Relaxed crystal structures

LuInO3 (R-3), relaxed in HSE06:
{"group": "R-3", "cell": {"a": 5.573, "c": 14.731}, "sites": [["Lu", "6c", 0, 0, 0.3585], ["In", "6c", 0, 0, 0.1447], ["O", "18f", 0.2998, 0.0068, 0.2493]]}

LuInO3 (R3c), relaxed in HSE06:
{"group": "R3c", "cell": {"a": 5.57, "c": 14.77}, "sites": [["Lu", "6a", 0, 0, 0.36], ["In", "6a", 0, 0, 0.1462], ["O", "18b", 0.2905, -0.0107, 0.2518]]}

Sr2InTaO6 (C2/m), relaxed in HSE06:
{"group": "I2/m", "cell": {"a": 5.771, "b": 5.743, "c": 8.084, "beta": 89.73}, "sites": [["Ta", "2a", 0, 0, 0], ["In", "2c", 0, 0, 0.5], ["Sr", "4i", 0.5089, 0, 0.2505], ["O", "4i", 0.0763, 0, 0.2388], ["O", "8j", 0.2385, 0.2413, -0.0418]]}

InHfTaO6 (P312), relaxed in HSE06:
{"group": "P312", "cell": {"a": 5.258, "c": 4.5}, "sites": [["Ta", "1a", 0, 0, 0], ["In", "1d", "1/3", "2/3", 0.5], ["Hf", "1f", "2/3", "1/3", 0.5], ["O", "6l", 0.3212, 0.0126, 0.2489]]}
